Relaxed structures from a DFT study of these cases:
- P on Si's site with added H near the interface of HfO2/SiO2 on Si0.75Ge0.25(001) strained to Si
- P on Si's site near the interface of HfO2/SiO2 on Si0.75Ge0.25(001) strained to Si

They can include metastable forms and reference structures, such as a clean host or a free molecule. Learned potentials proposed many of the starting structures, and made any amorphous part.

A periodic cell (Ge22H5Hf33O130PSi99), relaxed in r2SCAN:
290
Lattice="10.8885 0 0 0 10.8885 0 1.0626 -0.3853 38.1647" pbc="T T T"
O 2.847 2.774 0.083
O 8.319 8.14 0.13
Si 4.055 3.87 0.227
Si 9.482 9.278 0.204
Si 1.599 1.756 0.331
Si 2.006 7.067 0.297
Si 4.077 9.396 0.281
Si 7.211 6.987 0.406
Si 7.51 1.812 0.489
Si 9.149 3.58 0.487
Ge 2.834 0.064 1.544
Si 0.252 8.147 1.503
Si 8.522 0.061 1.637
Si 5.686 2.784 1.613
Si 3.078 5.517 1.642
Ge 5.595 8.189 1.632
Ge 8.31 5.396 1.736
Ge 0.072 2.762 1.767
Si 4.304 1.381 2.938
Ge 1.563 4.219 2.995
Si 9.815 6.796 2.962
Si 1.528 9.531 2.976
Ge 7.026 9.624 2.97
Si 6.922 4.104 3.142
Si 4.342 6.817 3.116
Si 9.773 1.302 3.179
Ge 2.943 2.746 4.349
Ge 8.41 8.169 4.342
Si 5.618 0.046 4.378
Si 8.35 2.72 4.43
Si 0.208 5.514 4.434
Si 2.92 8.211 4.378
Si 0.268 -0.034 4.475
Si 5.66 5.491 4.525
Si 1.612 1.376 5.802
Si 6.977 1.375 5.756
Si 4.263 4.114 5.781
Si 9.741 4.102 5.779
Si 1.571 6.861 5.755
Si 7.049 6.861 5.833
Si 9.745 9.525 5.772
Si 4.294 9.555 5.786
Ge 8.351 -0.002 7.131
Si 0.23 2.738 7.148
Ge 5.601 2.718 7.144
Si 2.983 0.058 7.182
Ge 2.913 5.49 7.159
Si 8.414 5.488 7.162
Si 5.675 8.222 7.202
Ge 11.074 8.156 7.17
Si 9.751 1.364 8.488
Si 1.549 4.119 8.547
Ge 6.997 4.129 8.514
Ge 1.579 9.571 8.542
Si 4.323 1.366 8.621
Si 4.32 6.82 8.554
Si 9.726 6.805 8.594
Si 6.998 9.597 8.616
Si 11.023 -0.009 9.9
Ge 8.392 2.722 9.875
Si 2.934 2.778 9.897
Si 11.106 5.463 9.949
Si 8.352 8.183 9.931
Si 5.778 0.16 10.05
Si 5.633 5.453 9.955
Ge 2.988 8.197 9.962
Si 1.526 1.392 11.125
Si 9.704 4.118 11.253
Si 1.583 6.814 11.319
Si 6.971 6.838 11.284
Si 9.703 9.505 11.344
Si 4.41 9.604 11.268
Si 4.248 4.129 11.37
Si 7.215 1.551 11.616
Ge 2.935 0.093 12.479
Ge 11.019 2.64 12.537
H 8.023 2.504 12.589
Si 2.945 5.541 12.742
Ge 8.303 5.453 12.662
Ge 5.661 8.194 12.743
Si 11.102 8.157 12.674
Si 8.376 -0.118 12.835
P 5.535 2.773 12.78
Ge 1.51 4.061 13.886
Si 1.632 9.595 13.879
Si 4.228 1.349 14.049
Si 9.764 1.278 14.079
Si 6.918 4.074 14.122
Si 9.709 6.837 14.057
Si 4.221 6.934 14.2
Ge 7.027 9.479 14.362
Si 2.611 2.522 15.24
Si 10.844 5.186 15.218
Si 0.543 0.173 15.316
Si 8.645 2.909 15.291
Si 5.793 5.731 15.447
Si 3.253 8.801 15.356
Si 5.067 10.451 15.377
Si 8.226 7.785 15.633
O 1.605 1.344 15.759
O 9.711 4.089 15.751
O 7.074 6.656 15.877
H 0.713 5.772 16.342
O 3.058 3.31 16.584
O 8.118 2.166 16.651
O 11.179 10.24 16.721
H 5.291 0.033 16.774
O 2.479 8.667 16.831
O 5.08 5.401 16.879
O 8.875 8.037 17.126
Si 1.264 9.353 17.689
O 6.456 3.547 18.049
Si 2.581 3.365 18.13
Si 7.834 2.7 18.153
O 1.052 3.951 18.232
O 10.015 5.883 18.172
Si 5.293 4.645 18.284
Si 9.775 7.474 18.363
O 11.211 8.222 18.364
O 9.213 3.438 18.631
O 2.671 1.879 18.737
O 3.81 4.202 18.809
Si 10.486 4.46 18.81
O 1.935 10.245 18.862
O 7.427 1.491 19.123
O 5.931 5.571 19.452
Si 2.052 0.745 19.692
O 8.999 7.727 19.794
O 11.443 1.278 20.058
O 6.655 10.062 20.144
Si 7.518 0.539 20.413
O 10.712 4.697 20.382
O 9.115 0.252 20.596
O 2.919 0.564 21.039
Si 6.377 5.18 20.963
Si 10.376 1.025 21.22
O 7.822 4.521 21.23
Si 9.189 7.981 21.389
Hf 5.99 8.791 21.476
O 5.276 4.147 21.596
O 6.376 6.652 21.67
O 10.36 8.943 21.747
O 7.064 1.204 21.806
O 3.243 5.747 21.824
Hf 9.703 4.451 21.995
O 4.138 8.22 22.041
O 10.015 2.405 22.068
O 9.314 6.569 22.24
O 7.85 8.562 22.216
O 2.844 3.131 22.328
O 1.54 7.685 22.313
Si 3.881 4.354 22.352
O 11.029 0.269 22.499
Si 3.004 7.174 22.531
O 5.382 10.268 22.738
Hf 3.139 1.023 22.95
O 11.282 4.803 23.305
Hf 0.684 9.223 23.287
O 2.575 9.944 23.45
Hf 7.573 6.628 23.495
Hf 6.569 0.84 23.696
O 4.894 1.948 23.744
O 1.58 1.802 23.893
O 3.831 4.59 24.01
O 6.461 4.998 23.978
Hf 10.425 1.527 24.122
O 8.85 4.853 24.111
O 8.398 1.97 24.169
O 3.338 7.197 24.206
O 5.871 7.606 24.199
Hf 1.836 3.817 24.333
Hf 4.429 9.184 24.288
O 11.453 7.817 24.821
Hf 10.421 6.021 24.894
O 8.722 7.442 24.948
O 10.628 10.588 24.896
Hf 5.03 5.913 25.143
O 6.211 10.137 25.052
O 3.707 0.325 25.217
Hf 7.492 3.596 25.173
O 10.991 3.062 25.419
O 1.372 5.469 25.626
O 6.571 1.66 25.707
Hf 4.533 2.187 25.882
O 2.707 2.999 26.058
O 5.578 4.001 26.089
Hf 2.147 7.305 26.17
O 3.707 8.761 26.19
O 6.692 6.26 26.481
O 3.751 6.012 26.667
O 8.594 9.758 26.682
O 9.782 5.983 26.769
Hf 6.809 -0.257 26.918
Hf 8.29 7.575 26.943
O 1.447 0.763 27.009
O 1.272 9.107 27.028
Hf 10.513 10.407 26.951
O 7.988 3.745 27.064
Hf 3.011 10.461 27.064
O 9.916 1.44 27.191
Hf 0.931 2.703 27.317
O 4.682 0.877 27.512
O 6.486 8.803 27.716
Hf 6.502 4.904 28.051
O 1.935 6.89 28.23
O 9.965 7.934 28.179
O 7.258 1.121 28.35
O 10.382 3.901 28.36
Hf 8.869 2.483 28.536
O 2.234 3.777 28.478
O 4.897 3.655 28.612
Hf 3.37 5.459 28.652
O 8.015 6.161 28.707
Hf 9.947 5.842 28.911
O 5.216 6.375 29.006
O 2.762 9.708 29.026
O 10.612 10.322 29.034
Hf 0.825 8.499 29.138
Hf 5.591 1.868 29.363
O 0.917 1.855 29.506
Hf 5.758 8.315 29.548
O 7.292 3.458 29.561
O 5.402 10.471 29.817
O 3.721 1.494 30.054
O 11.06 6.925 30.273
O 9.27 1.868 30.431
Hf 2.349 2.957 30.359
O 2.897 5.1 30.539
O 7.375 8.193 30.526
Hf 10.892 0.478 30.744
Hf 3.599 10.349 30.678
O 9.53 4.655 30.893
O 4.394 8.457 31.046
O 0.912 9.349 31.046
O 5.843 2.493 31.395
Hf 7.921 3.232 31.553
O 1.94 0.845 31.76
O 1.046 3.675 31.81
Si 10.568 4.492 32.112
Si 7.702 8.393 32.096
O 3.494 3.368 32.229
O 7.065 4.918 32.227
Hf 11.156 7.857 32.301
O 9.873 0.082 32.435
O 2.384 7.2 32.418
O 9.163 7.831 32.362
O 7.454 9.941 32.468
Hf 2.505 5.172 32.618
Si 4.825 2.589 32.672
O 7.797 1.694 32.785
O 11.225 5.801 32.78
O 6.49 7.579 32.911
O 3.204 9.825 32.857
O 4.255 1.105 33.041
Si 8.399 0.234 33.079
Si 2.742 0.464 33.148
O 4.715 5.931 33.096
Hf 4.045 7.939 33.118
O 9.744 3.575 33.21
Si 6.365 5.926 33.244
O 5.435 3.31 34.003
O 11.191 8.712 34.09
O 1.918 0.771 34.466
O 2.429 5.178 34.58
O 8.253 0.052 34.703
O 7.177 5.827 34.657
Si 9.969 3.423 34.873
O 3.406 7.592 34.974
O 11.497 2.875 35.207
O 8.777 2.495 35.412
O 9.629 4.903 35.413
O 9.251 7.46 35.395
O 3.479 2.536 35.48
Si 5.107 2.789 35.532
Si 10.75 8.128 35.522
Si 1.948 1.955 35.585
Si 8.481 6.05 35.613
Si 2.43 6.43 35.601
Si 7.795 1.227 35.713
O 6.183 1.554 35.664
O 11.811 6.961 35.881
O 5.444 3.784 36.782
O 10.813 9.204 36.77
O 1.854 1.268 37.048
O 2.841 5.859 37.071
O 7.871 5.976 37.116
O 8.118 0.765 37.217
H 5.793 9.585 37.241
H 10.712 3.633 37.335
O 4.025 7.914 37.967

A periodic cell (Ge22H5Hf33O130PSi99, charge +1, net moment 1 μB), relaxed in r2SCAN:
290
Lattice="10.8885 0 0 0 10.8885 0 1.0626 -0.3853 38.1647" pbc="T T T"
O 2.829 2.791 0.097
O 8.303 8.156 0.144
Si 4.037 3.887 0.203
Si 9.468 9.29 0.181
Si 1.582 1.771 0.314
Si 1.99 7.074 0.275
Si 4.063 9.413 0.265
Si 7.198 6.996 0.385
Si 7.493 1.822 0.47
Si 9.136 3.593 0.47
Ge 2.819 0.079 1.54
Si 0.238 8.161 1.49
Si 8.507 0.073 1.626
Si 5.667 2.804 1.595
Si 3.06 5.528 1.633
Ge 5.581 8.202 1.624
Ge 8.297 5.406 1.732
Ge 0.053 2.775 1.764
Si 4.284 1.408 2.92
Si 9.8 6.813 2.943
Ge 1.547 4.234 2.981
Si 1.506 9.545 2.959
Ge 7.012 9.636 2.953
Si 6.897 4.116 3.124
Si 4.323 6.83 3.099
Si 9.752 1.313 3.168
Ge 8.395 8.181 4.349
Si 5.607 0.076 4.361
Si 8.322 2.733 4.415
Ge 2.917 2.758 4.361
Si 0.184 5.525 4.43
Si 2.9 8.226 4.362
Si 0.245 -0.025 4.468
Si 5.637 5.501 4.511
Si 1.553 6.874 5.738
Si 4.275 9.591 5.74
Si 1.566 1.389 5.803
Si 6.971 1.383 5.753
Si 4.249 4.127 5.777
Si 9.704 4.113 5.755
Si 7.027 6.859 5.821
Si 9.732 9.539 5.774
Ge 5.602 2.734 7.148
Si 11.044 2.746 7.146
Si 5.652 8.263 7.146
Ge 8.35 0.02 7.159
Si 2.958 0.064 7.163
Ge 2.889 5.504 7.155
Si 8.396 5.487 7.166
Ge 11.06 8.164 7.177
Si 1.485 4.122 8.499
Ge 6.987 4.136 8.536
Si 4.303 6.892 8.485
Ge 1.561 9.591 8.536
Si 4.28 1.391 8.586
Si 9.715 1.384 8.562
Si 9.704 6.813 8.592
Si 6.999 9.569 8.593
Si 2.876 2.81 9.831
Si 11.044 0.008 9.944
Si 11.075 5.457 9.943
Si 5.621 5.556 9.863
Si 5.671 0.065 9.981
Ge 8.317 2.715 10.003
Ge 2.95 8.195 9.957
Si 8.358 8.189 9.961
Si 4.184 4.257 11.146
Si 1.583 1.398 11.154
Si 9.717 4.104 11.294
Si 1.551 6.81 11.312
Si 6.979 6.818 11.289
Si 4.381 9.546 11.3
Si 9.733 9.503 11.37
Si 7.061 1.274 11.491
H 5.052 3.362 11.957
Ge 3.016 0.118 12.552
Ge 11.071 2.644 12.573
Ge 8.317 5.428 12.704
Si 2.962 5.542 12.664
Si 11.113 8.148 12.7
Ge 5.688 8.169 12.774
Si 8.398 -0.093 12.851
P 6.27 2.119 13.442
Ge 1.613 4.054 13.873
Si 1.685 9.564 13.887
Si 9.802 1.299 14.096
Si 9.763 6.783 14.098
Si 4.378 1.222 14.212
Si 4.231 6.859 14.173
Si 7.077 4.044 14.268
Ge 7.042 9.47 14.388
Si 2.708 2.507 15.247
Si 0.598 0.158 15.309
Si 11.009 5.193 15.277
Si 8.829 2.963 15.42
Si 3.244 8.676 15.399
Si 5.818 5.7 15.466
Si 5.048 10.271 15.521
Si 8.26 7.765 15.641
O 1.66 1.339 15.703
O 9.983 4.046 15.898
O 7.081 6.658 15.859
H 0.901 5.862 16.339
O 3.064 3.324 16.594
O 8.274 2.159 16.726
O 11.223 10.244 16.714
O 2.426 8.553 16.841
O 5.092 5.397 16.887
H 5.309 10.66 16.937
O 8.88 8.026 17.135
Si 1.27 9.333 17.707
O 6.516 3.558 17.992
Si 7.887 2.712 18.202
Si 2.609 3.358 18.153
O 10.061 5.892 18.157
O 1.094 3.965 18.274
Si 5.337 4.628 18.288
Si 9.772 7.47 18.388
O 11.182 8.26 18.41
O 2.692 1.861 18.724
O 9.244 3.466 18.712
O 3.862 4.169 18.817
Si 10.527 4.485 18.846
O 1.993 10.23 18.838
O 7.417 1.52 19.158
O 5.974 5.552 19.45
Si 2.082 0.726 19.689
O 8.979 7.699 19.805
O 0.578 1.244 20.041
O 6.665 10.062 20.143
Si 7.531 0.534 20.425
O 10.748 4.762 20.408
O 9.131 0.252 20.57
O 2.944 0.552 21.035
Si 6.395 5.178 20.976
Si 10.392 1.017 21.205
O 7.836 4.517 21.242
Si 9.191 7.975 21.398
Hf 5.996 8.794 21.483
O 5.287 4.146 21.594
O 6.388 6.653 21.668
O 10.369 8.939 21.725
O 7.092 1.186 21.824
O 3.252 5.741 21.819
O 10.036 2.405 22.043
Hf 9.718 4.451 22.003
O 4.145 8.215 22.031
O 7.857 8.566 22.224
O 2.857 3.122 22.319
Si 3.889 4.349 22.35
O 9.321 6.57 22.255
O 1.547 7.681 22.303
O 11.034 0.263 22.49
Si 3.011 7.169 22.524
O 5.38 10.271 22.741
Hf 3.154 1.018 22.952
O 11.292 4.801 23.309
Hf 0.689 9.216 23.276
O 2.578 9.939 23.445
Hf 7.578 6.629 23.502
Hf 6.578 0.832 23.709
O 4.905 1.947 23.747
O 1.589 1.798 23.886
O 3.837 4.585 24.007
O 6.467 4.997 23.977
Hf 10.433 1.523 24.112
O 8.858 4.85 24.111
O 8.409 1.973 24.165
O 3.342 7.193 24.201
O 5.873 7.606 24.196
Hf 1.844 3.812 24.333
Hf 4.43 9.18 24.288
O 11.459 7.813 24.813
Hf 10.427 6.019 24.895
O 10.63 10.587 24.888
O 8.727 7.442 24.951
Hf 5.033 5.91 25.14
O 6.213 10.13 25.056
O 3.71 0.324 25.211
Hf 7.5 3.594 25.17
O 10.997 3.056 25.413
O 1.375 5.464 25.628
O 6.581 1.656 25.711
Hf 4.539 2.188 25.881
O 2.713 2.995 26.057
O 5.583 3.998 26.086
Hf 2.149 7.303 26.166
O 3.708 8.758 26.188
O 6.693 6.258 26.478
O 3.754 6.01 26.665
O 8.595 9.756 26.682
O 9.784 5.979 26.768
Hf 6.811 -0.262 26.921
Hf 8.29 7.574 26.944
Hf 10.514 10.408 26.942
O 1.447 0.762 27.006
O 1.271 9.105 27.023
O 7.99 3.743 27.064
Hf 3.011 10.461 27.057
O 9.916 1.44 27.189
Hf 0.929 2.701 27.31
O 4.682 0.875 27.509
O 6.489 8.796 27.715
Hf 6.501 4.902 28.046
O 1.933 6.887 28.226
O 9.965 7.929 28.178
O 7.258 1.116 28.353
O 10.382 3.898 28.36
Hf 8.868 2.481 28.531
O 2.232 3.774 28.476
O 4.895 3.651 28.606
Hf 3.369 5.456 28.645
O 8.014 6.157 28.705
Hf 9.947 5.84 28.904
O 5.214 6.371 29.005
O 2.76 9.704 29.018
O 10.61 10.319 29.029
Hf 0.825 8.498 29.129
Hf 5.587 1.866 29.355
O 0.913 1.851 29.505
Hf 5.757 8.31 29.543
O 7.287 3.454 29.558
O 5.396 10.463 29.811
O 3.72 1.491 30.056
O 11.057 6.925 30.274
O 9.265 1.867 30.431
Hf 2.345 2.952 30.353
O 2.893 5.1 30.536
O 7.374 8.192 30.523
Hf 10.886 0.476 30.737
Hf 3.593 10.345 30.668
O 9.523 4.652 30.891
O 4.39 8.452 31.045
O 0.914 9.349 31.04
O 5.841 2.487 31.392
Hf 7.916 3.228 31.542
O 1.936 0.844 31.758
O 1.042 3.675 31.807
Si 10.564 4.492 32.106
Si 7.698 8.394 32.091
O 3.488 3.367 32.226
O 7.061 4.915 32.224
Hf 11.149 7.854 32.282
O 9.869 0.079 32.434
O 2.378 7.2 32.415
O 9.157 7.833 32.367
O 7.446 9.942 32.467
Hf 2.499 5.172 32.603
Si 4.82 2.588 32.662
O 7.795 1.698 32.793
O 11.219 5.8 32.778
O 6.485 7.579 32.906
O 3.204 9.826 32.857
Si 8.395 0.234 33.071
Si 2.739 0.464 33.142
O 4.25 1.11 33.055
O 4.708 5.929 33.093
Hf 4.042 7.939 33.103
O 9.742 3.575 33.209
Si 6.358 5.926 33.232
O 5.428 3.314 33.995
O 11.193 8.709 34.081
O 1.913 0.771 34.463
O 2.418 5.176 34.575
O 8.248 0.052 34.7
O 7.169 5.828 34.651
Si 9.962 3.426 34.863
O 3.403 7.595 34.973
O 11.488 2.879 35.213
O 8.776 2.499 35.422
O 9.623 4.904 35.417
O 9.247 7.462 35.4
O 3.472 2.539 35.49
Si 5.098 2.794 35.514
Si 10.748 8.127 35.505
Si 1.938 1.96 35.57
Si 8.475 6.052 35.596
Si 2.424 6.434 35.583
Si 7.788 1.232 35.697
O 6.176 1.564 35.67
O 11.809 6.97 35.894
O 5.428 3.795 36.77
O 10.799 9.211 36.757
O 1.839 1.277 37.044
O 2.837 5.862 37.061
O 7.861 5.982 37.107
O 8.104 0.766 37.211
H 5.776 9.604 37.226
H 10.715 3.661 37.332
O 4.011 7.927 37.972

A periodic cell (Ge22H5Hf33O130PSi99, charge +1, net moment 1 μB), relaxed in r2SCAN:
290
Lattice="10.8885 0 0 0 10.8885 0 1.0626 -0.3853 38.1647" pbc="T T T"
O 2.857 2.757 0.097
O 8.325 8.126 0.147
Si 4.062 3.855 0.217
Si 9.49 9.261 0.197
Si 1.605 1.742 0.321
Si 2.012 7.047 0.282
Si 4.086 9.38 0.269
Si 7.217 6.969 0.397
Si 7.52 1.79 0.472
Si 9.159 3.561 0.475
Ge 2.84 0.046 1.529
Si 0.259 8.126 1.49
Si 8.53 0.043 1.628
Si 5.696 2.759 1.595
Si 3.083 5.498 1.631
Ge 5.6 8.17 1.624
Ge 8.316 5.375 1.726
Ge 0.078 2.743 1.762
Si 4.314 1.359 2.921
Si 9.825 6.775 2.948
Ge 1.57 4.202 2.985
Si 1.536 9.508 2.957
Ge 7.035 9.603 2.957
Si 6.932 4.07 3.123
Si 4.348 6.796 3.102
Si 9.78 1.28 3.169
Ge 2.953 2.725 4.334
Ge 8.417 8.144 4.33
Si 5.627 0.024 4.364
Si 8.363 2.699 4.422
Si 0.215 5.495 4.426
Si 2.923 8.187 4.362
Si 5.662 5.45 4.495
Si 0.277 10.828 4.456
Si 6.987 1.354 5.741
Si 1.577 6.842 5.748
Si 1.619 1.353 5.776
Si 4.265 4.094 5.773
Si 9.756 4.08 5.774
Si 7.059 6.799 5.795
Si 4.302 9.528 5.761
Si 9.758 9.501 5.755
Ge 8.371 -0.015 7.112
Si 0.258 2.721 7.135
Ge 5.619 2.705 7.128
Si 5.668 8.142 7.137
Si 2.982 0.031 7.153
Ge 2.915 5.469 7.157
Si 8.422 5.456 7.161
Ge 11.079 8.134 7.163
Si 9.787 1.346 8.471
Ge 7.001 4.102 8.527
Si 7.032 9.475 8.504
Ge 1.589 9.553 8.527
Si 4.308 1.363 8.576
Si 1.565 4.097 8.559
Si 4.323 6.792 8.553
Si 9.737 6.777 8.59
Si 5.69 -0.056 9.85
Si 11.055 -0.013 9.893
Ge 8.426 2.696 9.874
Si 2.966 2.773 9.924
Si 8.377 8.163 9.93
Si 5.655 5.449 9.965
Si 11.097 5.433 9.957
Ge 2.969 8.165 9.955
Si 1.537 1.398 11.133
Si 7.213 1.114 11.153
Si 9.694 4.097 11.292
Si 1.545 6.819 11.328
Si 6.984 6.84 11.29
Si 9.728 9.514 11.333
Si 4.384 9.554 11.285
Si 4.234 4.194 11.4
H 6.289 2.101 12.099
Ge 2.966 0.121 12.485
Ge 11.045 2.654 12.559
Ge 8.305 5.467 12.69
Si 11.1 8.18 12.695
Si 8.381 -0.079 12.781
Si 2.921 5.589 12.759
Ge 5.681 8.195 12.758
P 5.349 3.033 13.076
Ge 1.51 4.098 13.905
Si 1.634 9.643 13.887
Si 9.733 1.319 14.062
Si 4.179 1.363 14.139
Si 9.703 6.862 14.09
Si 6.925 4.196 14.25
Si 4.213 6.968 14.212
Ge 7.032 9.541 14.341
Si 10.847 5.215 15.249
Si 0.499 0.193 15.327
Si 2.55 2.548 15.291
Si 8.642 2.934 15.337
Si 3.245 8.835 15.375
Si 5.078 10.471 15.415
Si 5.784 5.846 15.527
Si 8.238 7.871 15.658
O 1.479 1.42 15.789
O 9.721 4.106 15.766
O 7.018 6.828 15.941
H 0.731 5.796 16.363
O 3.026 3.341 16.612
O 8.127 2.167 16.675
O 11.156 10.23 16.708
H 5.34 0.027 16.812
O 2.47 8.69 16.836
O 5.052 5.478 16.924
O 8.909 8.107 17.131
Si 1.254 9.376 17.704
O 6.438 3.581 17.989
Si 7.81 2.731 18.173
Si 2.558 3.4 18.168
O 1.03 3.987 18.247
O 9.998 5.916 18.159
Si 5.283 4.674 18.308
Si 9.775 7.507 18.384
O 11.219 8.24 18.386
O 9.187 3.481 18.632
O 2.659 1.914 18.762
O 3.799 4.235 18.826
Si 10.462 4.5 18.829
O 1.931 10.291 18.843
O 7.377 1.543 19.149
O 5.948 5.574 19.468
Si 2.042 0.772 19.714
O 8.985 7.753 19.797
O 11.431 1.294 20.067
O 6.637 10.087 20.146
Si 7.497 0.564 20.426
O 10.689 4.745 20.391
O 9.099 0.289 20.573
O 2.91 0.572 21.049
Si 6.379 5.195 20.991
Si 10.357 1.046 21.227
O 7.818 4.527 21.243
Si 9.18 8.004 21.398
Hf 5.98 8.816 21.492
O 5.269 4.162 21.603
O 6.379 6.673 21.677
O 10.362 8.959 21.731
O 7.057 1.218 21.824
O 3.237 5.759 21.824
Hf 9.696 4.47 22.02
O 4.13 8.231 22.026
O 10.006 2.429 22.07
O 9.3 6.591 22.242
O 7.846 8.593 22.223
O 2.842 3.14 22.332
O 1.533 7.698 22.311
Si 3.873 4.369 22.36
O 10.996 0.281 22.505
Si 2.998 7.188 22.53
O 5.363 10.291 22.748
Hf 3.141 1.034 22.969
O 11.282 4.821 23.311
Hf 0.675 9.234 23.288
Hf 7.569 6.654 23.51
O 2.564 9.955 23.453
Hf 6.563 0.853 23.716
O 4.891 1.968 23.76
O 1.571 1.81 23.892
O 3.823 4.608 24.014
O 6.459 5.019 23.976
Hf 10.417 1.535 24.136
O 8.848 4.87 24.113
O 8.392 1.985 24.174
O 3.335 7.215 24.204
O 5.865 7.628 24.2
Hf 1.831 3.826 24.339
Hf 4.418 9.2 24.3
O 11.452 7.826 24.821
Hf 10.42 6.033 24.906
O 10.624 10.595 24.9
O 8.725 7.459 24.957
Hf 5.027 5.927 25.144
O 6.206 10.147 25.06
O 3.701 0.336 25.216
Hf 7.486 3.611 25.176
O 10.987 3.076 25.421
O 1.37 5.479 25.633
O 6.569 1.671 25.719
Hf 4.531 2.2 25.898
O 2.703 3.007 26.059
O 5.574 4.014 26.084
Hf 2.144 7.315 26.174
O 3.704 8.771 26.197
O 6.693 6.265 26.478
O 3.749 6.024 26.668
O 8.588 9.766 26.69
O 9.779 5.989 26.776
Hf 6.801 -0.255 26.929
O 1.442 0.771 27.009
Hf 8.286 7.584 26.954
O 1.266 9.113 27.032
Hf 10.507 10.414 26.955
O 7.984 3.752 27.066
Hf 3.004 10.47 27.072
O 9.911 1.448 27.188
Hf 0.926 2.71 27.321
O 4.68 0.875 27.515
O 6.486 8.799 27.718
Hf 6.498 4.909 28.051
O 1.932 6.896 28.233
O 9.959 7.938 28.187
O 7.257 1.122 28.356
O 10.378 3.906 28.364
Hf 8.865 2.487 28.537
O 2.232 3.781 28.479
O 4.896 3.647 28.598
Hf 3.364 5.465 28.65
O 8.009 6.165 28.71
Hf 9.941 5.845 28.916
O 5.212 6.372 29.006
O 2.756 9.713 29.028
O 10.608 10.327 29.036
Hf 0.821 8.504 29.14
Hf 5.59 1.871 29.363
O 0.915 1.858 29.506
O 7.287 3.462 29.562
Hf 5.758 8.311 29.55
O 5.401 10.464 29.813
O 3.722 1.493 30.058
O 11.058 6.927 30.278
O 9.267 1.872 30.433
Hf 2.35 2.955 30.358
O 2.901 5.099 30.539
O 7.375 8.185 30.529
Hf 10.89 0.481 30.744
Hf 3.6 10.347 30.677
O 9.526 4.656 30.897
O 4.393 8.452 31.047
O 0.908 9.351 31.047
O 5.843 2.491 31.396
Hf 7.919 3.231 31.551
O 1.939 0.845 31.761
O 1.046 3.677 31.808
Si 10.567 4.491 32.112
Si 7.7 8.393 32.097
O 3.492 3.366 32.231
O 7.065 4.917 32.23
Hf 11.152 7.855 32.296
O 9.871 0.081 32.435
O 2.382 7.198 32.419
O 9.161 7.834 32.372
O 7.448 9.942 32.461
Hf 2.503 5.171 32.611
Si 4.824 2.587 32.669
O 7.796 1.696 32.793
O 11.223 5.8 32.783
O 6.489 7.58 32.915
O 3.205 9.823 32.858
O 4.255 1.104 33.047
Si 8.396 0.233 33.072
Si 2.742 0.462 33.145
O 4.714 5.929 33.097
Hf 4.044 7.937 33.114
O 9.749 3.569 33.212
Si 6.364 5.926 33.242
O 5.436 3.305 34.003
O 11.198 8.703 34.093
O 1.92 0.766 34.467
O 2.426 5.167 34.577
O 8.253 0.041 34.697
O 7.176 5.824 34.658
Si 9.972 3.416 34.869
O 3.407 7.585 34.977
O 11.499 2.87 35.215
O 8.786 2.485 35.421
O 9.631 4.893 35.42
O 9.255 7.451 35.406
O 3.483 2.529 35.492
Si 5.11 2.781 35.525
Si 10.756 8.115 35.518
Si 1.95 1.95 35.58
Si 8.483 6.041 35.606
Si 2.432 6.42 35.592
Si 7.8 1.217 35.703
O 6.188 1.549 35.671
O 11.816 6.953 35.896
O 5.447 3.775 36.782
O 10.815 9.193 36.771
O 1.856 1.26 37.048
O 2.848 5.84 37.063
O 7.872 5.963 37.115
O 8.125 0.742 37.208
H 5.807 9.568 37.232
H 10.735 3.626 37.334
O 4.034 7.897 37.968
